Relaxed crystal structures

HgSe (P3221), relaxed in HSE06+D3:
{"group": "P3_221", "cell": {"a": 4.231, "c": 9.669}, "sites": [["Hg", "3a", 0.3218, 0, "2/3"], ["Se", "3b", 0.4766, 0, "1/6"]]}

CdTe (P3221), relaxed in HSE06+D3:
{"group": "P3_221", "cell": {"a": 4.469, "c": 10.281}, "sites": [["Cd", "3a", 0.4768, 0, "2/3"], ["Te", "3b", 0.4875, 0, "1/6"]]}

CdS (P6222), relaxed in HSE06+D3:
{"group": "P6_222", "cell": {"a": 3.978, "c": 9.469}, "sites": [["Cd", "3c", 0.5, 0, 0], ["S", "3d", 0.5, 0, 0.5]]}

HgS (P3221), relaxed in HSE06+D3:
{"group": "P3_221", "cell": {"a": 4.113, "c": 9.426}, "sites": [["Hg", "3a", 0.2886, 0, "2/3"], ["S", "3b", 0.5017, 0, "1/6"]]}

CdSe (P3221), relaxed in HSE06+D3:
{"group": "P3_221", "cell": {"a": 4.097, "c": 9.75}, "sites": [["Cd", "3a", 0.3991, 0, "2/3"], ["Se", "3b", 0.4412, 0, "1/6"]]}

CdSe (P3221), relaxed in r2SCAN:
{"group": "P3_221", "cell": {"a": 4.208, "c": 9.905}, "sites": [["Cd", "3a", 0.4367, 0, "2/3"], ["Se", "3b", 0.4684, 0, "1/6"]]}

ZnSe (P6222), relaxed in HSE06+D3:
{"group": "P6_222", "cell": {"a": 3.917, "c": 9.002}, "sites": [["Zn", "3c", 0.5, 0, 0], ["Se", "3d", 0.5, 0, 0.5]]}
